Relaxed structures: amorphous Zr56Hf17La17Y10 oxide

A learned potential made each cell by melting and quenching, and DFT then relaxed it at 0 K.

A cell of the glass, with its volume free (Hf6La6O67Y4Zr20), relaxed in r2SCAN+rVV10:
103
Lattice="11.142 0 0 0 11.142 0 0 0 11.142" pbc="T T T"
La 11.095 4.595 0.087
O 8.59 8.101 0.059
La 2.28 8.896 0.274
O 0.316 7.096 0.62
O 10.762 1.444 0.958
O 4.71 0.161 1.132
O 5.795 2.821 1.182
O 3.238 5.44 1.232
O 6.548 5.642 1.294
Hf 9.366 0.216 1.654
O 7.961 1.64 1.726
Zr 7.789 3.683 1.675
Zr 9.834 7.521 1.67
O 1.873 10.546 1.719
O 2.54 2.195 1.857
O 7.349 10.294 1.942
Zr 4 3.478 2.023
O 8.939 5.648 2.011
O 10.238 9.467 1.951
Hf 6.13 1.021 2.286
O 0.472 4.637 2.418
Zr 3.303 0.346 2.754
O 9.271 3.342 3.069
La 0.494 2.247 3.181
Y 2.013 6.121 3.154
Zr 6.904 6.233 3.237
O 4.617 1.908 3.305
O 8.205 7.889 3.278
O 2.427 8.268 3.291
Y 0.729 9.73 3.419
O 10.039 0.506 3.515
O 6.512 4.157 3.464
O 10.817 7.044 3.523
O 4.781 10.305 3.557
O 5.633 7.681 3.733
O 3.21 4.271 3.779
Zr 10.011 5.011 3.893
Zr 6.803 9.496 3.854
O 6.974 0.678 4.178
O 1.87 0.332 4.269
O 8.191 5.573 4.751
O 8.578 9.83 4.859
O 11.128 3.769 4.99
Y 3.95 8.472 4.989
Zr 9.605 8.012 5.05
Hf 8.729 0.698 5.226
O 2.703 6.323 5.436
O 0.03 9.163 5.427
Zr 6.874 3.851 5.499
O 5.945 9.604 5.672
Zr 3.555 4.409 5.782
O 5.385 5.446 5.75
O 10.603 1.144 5.923
O 5.146 2.872 5.885
O 8.474 2.68 5.961
O 10.349 6.374 6.151
Y 5.085 0.591 6.423
O 8.192 7.82 6.498
O 3.437 10.181 6.469
Zr 10.805 2.922 6.804
La 1.116 10.787 6.79
O 7.604 0.089 6.928
O 1.692 3.842 6.856
O 4.899 7.848 7.222
O 7.316 4.819 7.448
Zr 6.77 9.03 7.437
La 1.255 6.497 7.507
Hf 8.92 6.313 7.725
Zr 5.533 5.955 7.754
O 1.774 8.693 7.818
O 3.743 4.963 7.911
O 3.643 1.717 8
O 9.915 4.395 7.954
O 0.846 1.677 8.103
O 5.416 10.388 8.267
Hf 3.654 9.136 8.377
O 10.156 10.709 8.368
O 7.01 7.219 8.567
O 10.322 7.449 8.648
Zr 2.332 3.087 8.716
O 6.884 2.258 8.766
Zr 8.069 0.539 8.854
O 9.52 2.015 9.001
Hf 8.279 3.647 9.085
O 7.932 9.544 9.104
O 1.639 5.146 9.564
Zr 10.036 9.171 9.639
O 8.577 5.646 9.722
O 3.391 7.441 9.65
O 5.563 5.419 9.808
O 3.246 10.325 9.89
Zr 11.068 0.983 10.057
La 4.691 1.2 10.097
O 1.007 2.689 10.323
Zr 3.53 5.475 10.349
O 3.647 3.415 10.37
O 0.532 10.105 10.362
O 6.758 0.341 10.467
Zr 7.002 6.564 10.676
O 9.197 10.896 10.778
O 5.842 8.213 11.021
O 8.735 3.582 11.064
Zr 7.105 9.674 11.13

A cell of the glass, with its volume free (Hf6La6O67Y4Zr20), relaxed in r2SCAN+rVV10:
103
Lattice="11.0823 0 0 0 11.0823 0 0 0 11.0823" pbc="T T T"
O 2.355 1.52 0.18
O 1.929 4.001 0.192
O 10.906 0.257 0.314
O 0.772 7.718 0.277
Zr 7.487 9.419 0.312
La 6.627 1.845 0.417
O 7.702 5.396 0.474
Zr 0.641 5.549 0.665
O 10.22 3.938 0.783
O 2.025 9.974 0.84
Zr 2.751 8.094 1.16
Y 0.348 2.178 1.328
O 5.082 6.01 1.322
O 5.029 0.083 1.423
Zr 3.668 4.495 1.5
O 2.344 6.106 1.698
O 7.718 0.052 1.822
O 4.9 2.841 1.812
Y 11.015 9.632 1.764
O 6.692 8.648 1.955
O 8.017 2.855 2.084
Zr 8.744 4.796 2.061
O 10.446 6.102 2.147
La 3.074 0.81 2.427
O 2.045 3.144 2.6
O 4.023 8.783 2.717
O 0.664 0.469 2.805
O 1.459 8.203 3
Zr 5.937 10.314 2.97
La 5.627 6.969 3.256
O 7.092 5.197 3.43
O 9.905 8.442 3.374
Hf 8.381 1.46 3.524
O 4.099 4.775 3.564
O 10.313 2.281 3.858
Y 5.765 3.21 3.889
O 6.465 0.969 4.028
Zr 10.912 6.778 4.074
O 9.518 5.001 4.152
O 9.362 10.929 4.17
Zr 2.517 3.747 4.483
Zr 2.833 8.706 4.512
O 3.863 2.174 4.581
O 6.983 9.308 4.588
O 1.947 10.533 4.64
O 4.59 10.335 4.799
Zr 0.131 0.528 4.915
O 7.972 2.97 4.889
Zr 8.938 9.029 5.048
O 0.785 4.994 5.101
O 4.187 7.265 5.135
Zr 7.831 5.398 5.405
Zr 10.113 3.507 5.538
O 9.346 7.069 5.481
O 1.212 7.678 5.498
O 1.432 2.283 5.56
O 5.885 4.428 5.905
Y 3.198 0.581 6.087
O 10.463 9.871 6.087
O 3.124 4.728 6.195
Zr 6.294 10.436 6.245
O 6.699 6.884 6.252
O 10.199 1.694 6.564
Zr 4.677 5.989 6.574
O 7.565 0.754 6.785
O 8.605 4.361 6.896
O 2.957 9.253 6.919
O 1.159 0.208 6.976
Zr 1.411 5.543 7.145
Hf 0.957 9.133 7.066
O 7.975 9.313 7.075
O 5.057 0.783 7.225
O 11.036 4.055 7.396
La 6.641 2.798 7.57
Hf 0.992 2.229 7.679
O 3.019 6.658 7.767
O 0.513 7.326 7.955
O 5.513 9.382 7.99
Zr 7.202 7.768 8.115
La 9.258 0.338 8.348
O 2.163 3.88 8.419
O 5.351 6.778 8.431
O 2.73 1.343 8.617
Hf 3.858 8.229 8.673
O 8.9 7.055 8.82
O 0.27 9.64 9.01
Zr 4.838 0.122 9.133
O 6.797 4.736 9.106
O 0.083 1.564 9.272
O 8.171 2.203 9.284
La 9.116 4.453 9.381
O 3.286 10.033 9.562
O 5.042 2.048 9.693
Hf 10.592 7.785 9.705
Hf 3.122 2.996 9.909
O 10.962 5.782 9.933
O 6.669 10.833 10.103
Zr 1.422 0.025 10.157
O 6.735 7.925 10.212
O 4.392 4.453 10.547
Zr 5.89 5.931 10.489
O 3.773 7.562 10.557
O 9.38 8.965 11.027

A cell of the glass, with its volume free (Hf6La7O67Y3Zr20), relaxed in r2SCAN+rVV10:
103
Lattice="11.1952 0 0 0 11.1952 0 0 0 11.1952" pbc="T T T"
Zr 5.984 1.72 0.116
O 9.729 8.729 0.566
Zr 2.506 8.527 0.663
O 2.198 4.118 0.933
O 6.217 6.974 0.965
O 3.157 6.599 1.072
O 7.564 2.551 1.3
O 2.5 1.128 1.444
O 6.083 0.223 1.48
O 4.861 2.892 1.518
O 10.405 3.569 1.451
Zr 8.533 4.303 1.723
O 9.595 6.315 1.713
Zr 5.011 5.478 1.773
O 0.914 8.249 1.848
La 6.01 9.117 2.022
O 3.622 9.42 2.05
La 10.562 1.346 2.163
La 0.99 5.8 2.313
Hf 3.048 2.873 2.45
O 6.724 4.911 2.612
Zr 9.947 8.397 2.623
O 9.797 10.46 2.639
Y 6.286 1.629 3.132
O 3.597 4.802 3.273
O 7.964 8.071 3.269
O 5.324 7.048 3.388
O 1.316 1.981 3.496
La 2.754 10.884 3.589
O 4.057 1.64 3.764
O 8.543 1.754 3.816
O 10.795 6.894 3.928
O 8.655 4.66 3.99
Hf 7.234 6.313 4.095
O 0.534 4.505 4.29
O 2.197 7.197 4.278
O 6.216 10.639 4.315
Zr 3.928 6.358 4.75
O 10.283 9.045 4.845
La 8.79 10.7 4.848
O 6.224 2.617 5.092
Zr 0.734 2.786 5.32
Zr 10.148 5.483 5.258
O 1.529 9.947 5.34
Zr 8.155 2.959 5.434
O 5.875 5.539 5.429
Zr 0.751 8.082 5.389
O 10.973 0.966 5.665
O 8.385 6.482 5.772
O 3.844 10.881 5.753
O 2.624 3.086 5.872
O 4.503 8.168 5.929
Y 4.464 1.765 6.042
O 10.031 3.614 6.068
Hf 5.649 9.846 6.086
O 7.561 9.362 6.361
O 8.503 1.254 6.616
O 3.598 5.833 6.678
O 11.023 6.65 6.724
Hf 2.197 10.555 7.16
O 7.335 3.699 7.254
Zr 5.535 4.965 7.337
O 1.716 8.163 7.345
O 5.896 0.174 7.554
Hf 10.442 1.195 7.592
O 0.604 2.687 7.614
O 2.883 1.149 7.713
La 8.455 7.796 7.709
O 4.591 3.296 7.758
Zr 3.712 7.666 7.848
Zr 2.534 3.167 7.981
O 3.55 9.727 8.342
O 0.552 10.977 8.277
O 5.745 8.432 8.365
Zr 7.553 1.141 8.511
O 6.954 5.835 8.563
Hf 0.62 6.744 8.678
O 9.176 11.095 8.748
O 1.743 4.955 8.842
O 9.398 2.544 8.901
O 9.898 5.526 8.932
O 4.468 6.118 8.936
Zr 8.253 4.262 9.023
O 10.501 8.135 9.242
Zr 5.202 10.241 9.464
O 6.872 2.692 9.716
O 2.386 7.366 9.774
O 2.217 2.658 9.949
O 7.894 7.689 10.039
O 6.838 0.077 10.098
Zr 6.006 7.021 10.171
Y 10.606 10.161 10.199
O 4.279 0.649 10.409
La 0.053 3.55 10.365
Zr 2.941 5.44 10.555
Zr 2.236 0.794 10.751
O 4.871 8.782 10.834
O 1.644 10.026 10.762
O 0.379 6.031 10.859
Zr 9.585 6.851 10.927
O 0.068 1.095 11.046
O 8.363 4.964 10.999
O 4.893 5.052 11.009

A cell of the glass, with its volume free (Hf6La5O64Y3Zr20), relaxed in r2SCAN+rVV10:
98
Lattice="10.7691 0 0 0 10.7691 0 0 0 10.7691" pbc="T T T"
Zr 6.097 0.984 0.09
O 1.546 9.773 0.182
O 4.444 9.813 0.196
O 4.661 5.428 0.315
Y 0.729 2.944 0.368
Zr 2.949 0.502 0.578
O 9.517 1.904 0.582
O 10.733 7.834 0.645
Zr 1.215 6.132 0.664
Hf 8.608 7.535 1.404
Y 8.432 4.008 1.484
O 7.069 5.876 1.526
O 6.559 2.734 1.589
O 7.066 0.048 1.746
Zr 9.159 0.227 1.698
La 4.084 3.751 1.719
O 2.453 7.615 1.723
O 4.68 1.047 1.795
O 2.35 2.064 1.83
O 9.649 5.962 2.119
Hf 1.015 9.095 2.072
Y 5.294 9.429 2.203
O 0.298 0.439 2.487
O 10.478 3.477 2.532
O 1.789 5.25 2.462
O 9.571 9.075 2.542
O 2.8 10.141 2.483
O 7.162 8.085 2.743
Zr 6.396 1.658 3.376
Zr 6.201 6.354 3.425
O 8.647 1.276 3.513
O 4.666 7.857 3.547
Zr 3.186 1.056 3.645
O 4.347 5.364 3.572
Hf 2.817 6.847 3.599
O 0.716 7.638 3.563
O 7.432 4.412 3.68
Zr 0.074 5.324 3.69
Zr 10.72 2.017 3.944
O 4.599 2.588 3.88
O 5.242 10.763 3.982
O 1.84 2.427 4.539
Zr 9.679 8.414 4.654
O 9.299 6.413 4.796
O 10.168 3.981 5.031
O 10.494 10.382 4.999
O 1.744 5.571 5.06
O 2.656 10.669 5.244
O 6.689 6.646 5.344
O 6.974 1.744 5.396
O 2.77 7.891 5.368
Zr 8.108 4.883 5.486
La 3.711 3.954 5.646
La 4.555 9.336 5.642
Hf 8.55 0.537 5.669
O 8.157 9.318 5.684
O 10.036 1.832 5.937
O 6.129 4.485 6.242
O 0.12 8.15 6.221
Zr 1.117 10.156 6.538
Zr 1.627 6.828 6.788
O 4.49 2.201 6.944
Zr 0.3 3.238 7.064
O 1.396 1.319 7.21
O 3.63 6.036 7.175
O 8.767 4.047 7.286
Hf 5.753 6.286 7.255
O 5.831 8.428 7.345
O 0.324 5.308 7.507
O 8.24 0.631 7.641
La 6.599 2.676 7.724
O 2.417 3.67 7.9
O 1.894 8.656 7.884
O 3.749 10.458 7.96
O 7.564 6.357 8.165
Zr 3.079 1.699 8.279
La 8.105 8.821 8.261
O 10.514 10.174 8.279
O 5.421 4.704 8.715
Hf 9.422 5.352 8.83
O 10.387 2.772 8.892
O 9.924 7.352 8.918
Zr 4.765 9.157 9.062
O 4.901 7.099 9.227
Zr 9.368 1.044 9.333
Zr 3.483 5.326 9.292
O 6.426 10.194 9.414
Zr 0.577 8.708 9.491
O 1.996 6.798 9.644
O 7.502 1.855 9.787
O 1.787 1.426 9.976
O 4.405 1.749 10.006
O 7.976 4.633 10.131
Zr 6.45 5.955 10.268
O 7.519 7.732 10.517
O 10.524 4.955 10.566
O 9.29 10.133 10.578
O 2.379 4.386 10.755

A cell of the glass, with its volume free (Hf6La6O65Y4Zr19), relaxed in r2SCAN+rVV10:
100
Lattice="10.934 0 0 0 10.934 0 0 0 10.934" pbc="T T T"
Zr 2.65 3.065 0.125
O 4.688 3.684 0.169
O 4.676 6.583 0.21
O 1.769 9.329 0.473
La 10.327 1.756 0.682
O 9.731 4.775 0.658
La 6.402 2.035 0.944
Y 8.269 6.446 0.855
O 0.855 6.615 1.18
Zr 10.82 8.688 1.279
O 1.082 3.423 1.38
Zr 5.205 5.14 1.432
O 5.714 9.91 1.549
O 8.381 1.256 1.634
La 3.28 10.73 1.629
O 3.548 2.236 1.945
O 6.894 4.12 1.864
O 8.964 8.444 2.101
O 6.525 6.704 2.191
O 10.856 10.797 2.264
Zr 0.135 4.929 2.363
O 3.712 8.128 2.399
O 3.722 4.999 2.736
Zr 5.645 8.265 2.95
O 9.414 6.041 3.001
O 10.044 3.363 3.245
O 0.393 8.324 3.366
La 8.304 0.295 3.671
Zr 3.459 3.177 3.705
O 2.546 10.245 3.786
La 7.935 4.341 3.934
O 1.423 4.59 3.982
O 7.232 2.217 4.129
Hf 9.201 7.791 4.118
O 7.194 9.084 4.138
Zr 0.552 10.262 4.071
O 4.556 1.343 4.244
La 2.648 6.924 4.197
O 2.002 1.959 4.45
O 5.042 7.225 4.668
O 5.3 3.979 4.798
O 10.307 1.143 4.942
Hf 0.331 3.043 4.894
O 9.718 9.575 5.113
O 7.877 6.681 5.261
Zr 3.091 0.298 5.54
Zr 5.848 2.103 5.638
O 10.485 6.921 5.641
O 9.826 4.047 5.962
O 3.458 5.408 6.016
O 6.932 0.455 6.05
Zr 5.399 5.732 6.075
O 4.342 9.737 6.114
O 1.187 10.649 6.05
Y 6.543 9.246 6.268
O 2.203 7.942 6.371
O 3.931 1.784 6.633
O 7.237 4.635 6.645
Zr 10.137 0.049 6.791
O 1.161 3.252 6.829
Zr 9.058 5.78 6.755
O 8.984 1.734 7.349
O 5.577 7.59 7.397
Zr 0.478 7.684 7.365
O 8.371 10.002 7.605
O 6.044 2.294 7.845
Zr 3.566 8.643 7.794
Hf 10.5 2.992 7.964
Y 2.73 4.708 7.983
O 9.192 7.382 7.98
O 5.264 4.981 8.15
O 10.728 9.466 8.111
O 0.586 5.826 8.157
Hf 7.434 0.81 8.32
O 2.882 10.656 8.29
O 5.735 10.545 8.386
O 0.166 1.002 8.455
O 9.125 4.537 8.54
Zr 4.219 1.221 8.595
Zr 7.095 4.002 8.706
O 3.499 6.704 8.687
O 1.761 8.435 8.999
O 3.147 2.815 9.08
Zr 5.524 6.72 9.33
Zr 8.975 8.95 9.377
Hf 1.176 10.41 9.547
O 7.639 2.363 9.813
O 0.269 3.367 9.775
O 4.42 8.72 9.799
O 7.773 10.644 10.045
O 7.12 8.095 10.094
Zr 0.097 5.382 10.177
O 6.94 5.407 10.177
O 2.133 5.086 10.338
Hf 5.951 9.827 10.439
O 4.818 0.699 10.577
O 9.924 7.43 10.573
O 10.322 10.054 10.609
O 1.839 1.047 10.847
Y 2.712 7.35 10.821

A cell of the glass, with its volume free (Hf6La6O67Y4Zr20), relaxed in r2SCAN+rVV10:
103
Lattice="11.0195 0 0 0 11.0195 0 0 0 11.0195" pbc="T T T"
Zr 9.101 5.966 0.322
Hf 0.657 8.844 0.312
O 0.711 3.86 0.391
O 4.093 2.697 0.529
O 10.984 6.827 0.676
O 7.371 4.881 0.785
O 4.83 5.304 0.763
La 5.646 9.672 0.863
O 6.532 2.445 0.982
O 9.779 9.137 0.991
O 9.11 2.345 1.199
Zr 2.694 4.064 1.199
O 7.701 7.371 1.165
O 4.419 7.764 1.287
O 4.077 0.27 1.55
O 1.954 2.025 1.465
O 2.392 6.214 1.615
O 7.718 10.629 1.857
Zr 11.003 2.793 2.126
O 9.782 4.86 2.097
Zr 6.083 6.359 2.073
O 1.598 8.906 2.19
Zr 7.864 3.633 2.345
O 10.633 0.707 2.36
Hf 4.953 1.968 2.355
Y 1.747 0.157 2.546
Zr 0.431 6.096 2.539
Zr 8.534 8.685 2.659
O 3.987 3.623 2.916
O 1.37 4.27 2.911
O 6.458 8.398 2.925
Hf 8.773 0.792 3.144
Zr 3.166 7.624 3.109
O 6.767 2.109 3.401
O 7.151 5.23 3.437
O 9.96 7.328 3.355
O 9.377 2.823 3.6
O 4.803 6.667 3.776
O 0.948 2.098 3.945
O 9.355 10.043 3.977
O 4.013 1.368 4.188
O 1.567 6.917 4.173
Zr 2.615 3.09 4.418
O 3.904 9.102 4.41
O 1.796 10.634 4.629
Zr 5.862 8.37 4.928
La 0.287 9.018 4.881
O 7.972 8.201 5.046
O 8.492 1.006 5.194
La 8.802 5.876 5.151
O 6.318 10.301 5.188
O 10.884 4.677 5.437
O 2.877 4.818 5.407
Zr 3.472 10.774 5.687
La 6.463 1.998 5.84
La 10.397 2.352 5.774
Zr 8.281 10.114 6.119
O 2.28 1.924 6.207
O 10.776 7.301 6.282
O 8.24 3.606 6.374
Hf 1.261 5.748 6.381
O 6.022 6.966 6.513
O 10.263 10.566 6.618
O 4.589 0.959 6.957
Y 4.315 5.665 6.964
O 2.642 7.216 6.968
O 4.964 3.633 7.245
O 4.742 9.398 7.258
O 2.171 10.124 7.324
O 7.234 0.282 7.494
O 8.63 6.099 7.471
O 2.187 4.308 7.745
Zr 3.359 2.542 7.782
O 8.371 8.75 7.77
O 10.468 2.933 8.159
Zr 10.1 7.449 8.18
Zr 8.505 4.173 8.292
Zr 3.159 8.67 8.317
O 0.392 5.905 8.356
Zr 6.855 7.216 8.43
La 0.292 0.284 8.597
Zr 5.551 10.912 8.551
O 6.732 5.262 8.977
O 4.504 6.934 8.975
O 4.612 1.708 9.337
O 1.932 2.058 9.338
O 7.467 2.758 9.332
Zr 0.747 4.09 9.365
O 10.773 9.004 9.385
O 6.41 8.75 9.669
O 8.711 7.219 9.763
O 3.956 10.237 9.826
O 9.461 0.434 9.936
O 9.69 4.672 9.918
O 2.218 8.014 10.142
Y 8.545 9.457 10.113
O 2.762 4.842 10.246
O 6.742 0.087 10.322
Y 5.695 3.772 10.335
Zr 3.115 0.985 10.726
Hf 8.032 1.528 10.737
Hf 3.538 6.623 10.765
O 1.455 10.718 11.018
